Relaxed structures: P21/c Pt5Se4(001) on Pnma CaH2(100)

3 cells of Pt5Se4(001) on 4 of CaH2(100), with [100] along [001]; the film is strained by +2.4% and +1.9% in the plane and −2.2% along its normal. The learned potential PET-MAD placed the film on the substrate, for up to three pairs of terminations. DFT then relaxed up to 6 Å on each side of the interface, with the rest of the substrate held and the rest of the film rigid, and the same atoms of each slab alone.

The interface (56 Ca, 112 H, 45 Pt and 36 Se atoms), relaxed in r2SCAN+rVV10:
249
Lattice="0 6.7632 0 -14.1713 0 0 0 0 50.4" pbc="T T F"
H -11.511 5.528 7.563
H -7.968 5.528 7.563
H -4.426 5.528 7.563
H -0.883 5.528 7.563
H -11.514 2.774 7.799
H -7.971 2.774 7.799
H -4.429 2.774 7.799
H -0.886 2.774 7.799
Ca -13.284 4.23 8.404
Ca -9.741 4.23 8.404
Ca -6.199 4.23 8.404
Ca -2.656 4.23 8.404
Ca -11.514 0.72 8.742
Ca -7.971 0.72 8.742
Ca -4.428 0.72 8.742
Ca -0.886 0.72 8.742
H -13.285 6.343 9.292
H -9.743 6.343 9.292
H -6.2 6.343 9.292
H -2.657 6.343 9.292
H -13.284 2.196 9.89
H -9.741 2.196 9.89
H -6.198 2.196 9.89
H -2.655 2.196 9.89
H -11.516 4.599 10.237
H -7.973 4.599 10.237
H -4.43 4.599 10.237
H -0.887 4.599 10.237
H -11.515 0.487 10.97
H -7.972 0.487 10.97
H -4.43 0.487 10.97
H -0.887 0.487 10.97
Ca -13.287 5.99 11.497
Ca -9.745 5.99 11.497
Ca -6.202 5.99 11.497
Ca -2.659 5.99 11.497
Ca -11.515 2.64 11.584
Ca -7.972 2.64 11.584
Ca -4.429 2.64 11.584
Ca -0.886 2.64 11.584
H -13.286 3.857 12.191
H -9.743 3.857 12.191
H -6.2 3.857 12.191
H -2.657 3.857 12.191
H -13.286 1.189 12.849
H -9.743 1.189 12.849
H -6.2 1.189 12.849
H -2.657 1.189 12.849
H -11.514 5.575 13.166
H -7.971 5.575 13.166
H -4.428 5.575 13.166
H -0.886 5.575 13.166
H -11.514 2.894 13.853
H -7.971 2.894 13.853
H -4.428 2.894 13.853
H -0.886 2.894 13.853
Ca -13.286 4.141 14.418
Ca -9.743 4.141 14.418
Ca -6.2 4.141 14.418
Ca -2.657 4.141 14.418
Ca -11.514 0.759 14.541
Ca -7.971 0.759 14.541
Ca -4.428 0.759 14.541
Ca -0.886 0.759 14.541
H -13.286 6.276 15.105
H -9.743 6.276 15.105
H -6.2 6.276 15.105
H -2.657 6.276 15.105
H -13.286 2.193 15.792
H -9.743 2.193 15.792
H -6.2 2.193 15.792
H -2.657 2.193 15.792
H -11.514 4.57 16.109
H -7.971 4.57 16.109
H -4.428 4.57 16.109
H -0.886 4.57 16.109
H -11.514 0.487 16.795
H -7.971 0.487 16.795
H -4.428 0.487 16.795
H -0.886 0.487 16.795
Ca -13.286 6.004 17.36
Ca -9.743 6.004 17.36
Ca -6.2 6.004 17.36
Ca -2.657 6.004 17.36
Ca -11.514 2.622 17.483
Ca -7.971 2.622 17.483
Ca -4.428 2.622 17.483
Ca -0.886 2.622 17.483
H -13.286 3.869 18.047
H -9.743 3.869 18.047
H -6.2 3.869 18.047
H -2.657 3.869 18.047
H -13.286 1.189 18.734
H -9.743 1.189 18.734
H -6.2 1.189 18.734
H -2.657 1.189 18.734
H -11.514 5.575 19.051
H -7.971 5.575 19.051
H -4.428 5.575 19.051
H -0.886 5.575 19.051
H -11.514 2.894 19.738
H -7.971 2.894 19.738
H -4.428 2.894 19.738
H -0.886 2.894 19.738
Ca -13.286 4.141 20.302
Ca -9.743 4.141 20.302
Ca -6.2 4.141 20.302
Ca -2.657 4.141 20.302
Ca -11.514 0.759 20.425
Ca -7.971 0.759 20.425
Ca -4.428 0.759 20.425
Ca -0.886 0.759 20.425
H -13.286 6.276 20.99
H -9.743 6.276 20.99
H -6.2 6.276 20.99
H -2.657 6.276 20.99
H -13.286 2.193 21.677
H -9.743 2.193 21.677
H -6.2 2.193 21.677
H -2.657 2.193 21.677
H -11.514 4.57 21.993
H -7.971 4.57 21.993
H -4.428 4.57 21.993
H -0.886 4.57 21.993
H -11.502 0.49 22.679
H -7.963 0.488 22.684
H -4.423 0.483 22.691
H -0.897 0.492 22.666
Ca -13.29 6.032 23.213
Ca -9.731 5.997 23.239
Ca -2.652 6.003 23.244
Ca -11.522 2.645 23.288
Ca -0.879 2.631 23.336
Ca -6.193 6 23.251
Ca -7.966 2.624 23.362
Ca -4.409 2.608 23.387
H -13.296 3.886 23.839
H -6.181 3.841 23.92
H -9.738 3.85 23.887
H -2.645 3.86 23.932
H -13.308 1.268 24.536
H -9.729 1.244 24.581
H -6.193 1.227 24.631
H -2.619 1.227 24.615
H -11.53 5.499 24.836
H -7.955 5.502 24.874
H -4.411 5.512 24.939
H -0.871 5.522 24.865
H -11.579 2.901 25.482
H -0.811 2.912 25.628
H -7.999 2.883 25.706
H -4.348 2.864 25.698
Ca -13.266 4.243 26.03
Ca -9.809 4.068 26.118
Ca -6.175 4.097 26.141
Ca -11.493 0.741 26.163
Ca -0.87 0.732 26.236
Ca -2.602 4.177 26.154
Ca -7.977 0.675 26.275
Ca -4.392 0.637 26.395
H -13.272 6.339 26.402
H -9.807 6.214 26.541
H -2.558 6.255 26.535
H -6.215 6.207 26.675
H -5.982 1.937 27.273
H -9.924 1.867 27.545
H -2.656 2.427 27.502
H -11.955 3.15 27.67
Pt -10.97 2.47 28.743
Pt -1.641 2.329 28.756
Pt -6.403 2.444 28.773
Se -0.236 4.354 28.843
Se -4.923 4.415 28.872
Se -9.502 4.457 29.017
Se -12.428 0.442 29.092
Se -3.052 0.355 29.144
Se -7.757 0.435 29.155
Pt -12.613 3.566 30.501
Pt -3.235 3.576 30.532
Pt -4.675 1.334 30.649
Pt -14.154 1.361 30.555
Pt -9.416 1.364 30.633
Pt -7.862 3.55 30.638
Pt -1.522 5.848 30.57
Pt -10.95 5.89 30.585
Pt -6.236 5.87 30.58
Se -11.178 2.293 32.033
Se -1.727 2.274 32.043
Se -6.412 2.243 32.1
Se -13.931 4.986 32.088
Se -9.227 5.021 32.143
Se -4.487 4.976 32.086
Pt -12.51 0.24 32.411
Pt -3.079 0.211 32.431
Pt -7.778 0.227 32.451
Pt -10.175 3.614 34.064
Pt -5.451 3.614 34.064
Pt -0.727 3.614 34.064
Se -13.517 1.599 34.446
Se -8.793 1.599 34.446
Se -4.07 1.599 34.446
Se -11.573 5.633 34.365
Se -6.849 5.633 34.365
Se -2.126 5.633 34.365
Pt -10.213 0.269 35.941
Pt -5.489 0.269 35.941
Pt -0.766 0.269 35.941
Pt -11.766 2.503 35.927
Pt -7.043 2.503 35.927
Pt -2.319 2.503 35.927
Pt -13.329 4.737 35.898
Pt -8.605 4.737 35.898
Pt -3.882 4.737 35.898
Se -10.018 3.404 37.404
Se -5.294 3.404 37.404
Se -0.57 3.404 37.404
Se -11.967 6.13 37.477
Se -7.243 6.13 37.477
Se -2.519 6.13 37.477
Pt -13.369 1.384 37.782
Pt -8.645 1.384 37.782
Pt -3.921 1.384 37.782
Pt -11.004 4.779 39.421
Pt -6.28 4.779 39.421
Pt -1.556 4.779 39.421
Se -9.58 0.002 39.742
Se -4.856 0.002 39.742
Se -0.133 0.002 39.742
Se -12.372 2.738 39.74
Se -7.648 2.738 39.74
Se -2.925 2.738 39.74
Pt -9.446 3.678 41.22
Pt -4.723 3.678 41.22
Pt 0.001 3.678 41.22
Pt -10.905 1.391 41.257
Pt -6.181 1.391 41.257
Pt -1.457 1.391 41.257
Pt -12.567 5.891 41.294
Pt -7.843 5.891 41.294
Pt -3.12 5.891 41.294
Se -11.137 4.545 42.796
Se -6.413 4.545 42.796
Se -1.689 4.545 42.796
Se -13.937 0.556 42.911
Se -9.213 0.556 42.911
Se -4.489 0.556 42.911
Pt -12.531 2.536 42.892
Pt -7.807 2.536 42.892
Pt -3.083 2.536 42.892

The strained slab of P21/c Pt5Se4(001) alone (45 Pt and 36 Se atoms), relaxed in r2SCAN+rVV10:
81
Lattice="0 6.7632 0 -14.1713 0 0 0 0 28" pbc="T T F"
Pt -10.972 2.466 6.991
Pt -6.248 2.466 6.991
Pt -1.525 2.466 6.991
Se -9.558 4.425 7.016
Se -4.835 4.425 7.015
Se -0.111 4.425 7.015
Se -12.366 0.476 7.138
Se -7.642 0.476 7.138
Se -2.918 0.476 7.138
Pt -10.929 5.872 8.625
Pt -6.206 5.872 8.625
Pt -1.482 5.872 8.625
Pt -14.063 1.337 8.701
Pt -9.34 1.337 8.701
Pt -4.616 1.337 8.701
Pt -12.571 3.6 8.662
Pt -7.847 3.6 8.662
Pt -3.124 3.6 8.662
Se -11.112 2.247 10.18
Se -6.389 2.247 10.18
Se -1.665 2.247 10.18
Se -13.908 4.987 10.155
Se -9.184 4.987 10.155
Se -4.46 4.987 10.155
Pt -12.485 0.212 10.498
Pt -7.761 0.212 10.498
Pt -3.038 0.212 10.498
Pt -10.128 3.602 12.141
Pt -5.405 3.602 12.141
Pt -0.681 3.602 12.141
Se -11.527 5.621 12.441
Se -6.803 5.621 12.441
Se -2.079 5.621 12.441
Se -13.471 1.587 12.522
Se -8.747 1.587 12.522
Se -4.023 1.587 12.522
Pt -10.167 0.257 14.018
Pt -5.443 0.257 14.018
Pt -0.719 0.257 14.018
Pt -11.72 2.491 14.004
Pt -6.996 2.491 14.004
Pt -2.273 2.491 14.004
Pt -13.283 4.724 13.975
Pt -8.559 4.724 13.975
Pt -3.836 4.724 13.975
Se -9.972 3.392 15.481
Se -5.248 3.392 15.481
Se -0.524 3.392 15.481
Se -11.92 6.118 15.553
Se -7.197 6.118 15.553
Se -2.473 6.118 15.553
Pt -13.323 1.372 15.858
Pt -8.599 1.372 15.858
Pt -3.875 1.372 15.858
Pt -10.958 4.767 17.498
Pt -6.234 4.767 17.498
Pt -1.51 4.767 17.498
Se -12.326 2.726 17.817
Se -7.602 2.726 17.817
Se -2.878 2.726 17.817
Se -9.534 6.753 17.819
Se -4.81 6.753 17.819
Se -0.086 6.753 17.819
Pt -10.858 1.379 19.334
Pt -6.135 1.379 19.334
Pt -1.411 1.379 19.334
Pt -14.124 3.666 19.297
Pt -9.4 3.666 19.297
Pt -4.676 3.666 19.297
Pt -12.521 5.878 19.37
Pt -7.797 5.878 19.37
Pt -3.073 5.878 19.37
Se -11.091 4.533 20.873
Se -6.367 4.533 20.873
Se -1.643 4.533 20.873
Se -13.891 0.544 20.988
Se -9.167 0.544 20.988
Se -4.443 0.544 20.988
Pt -12.485 2.523 20.969
Pt -7.761 2.523 20.969
Pt -3.037 2.523 20.969
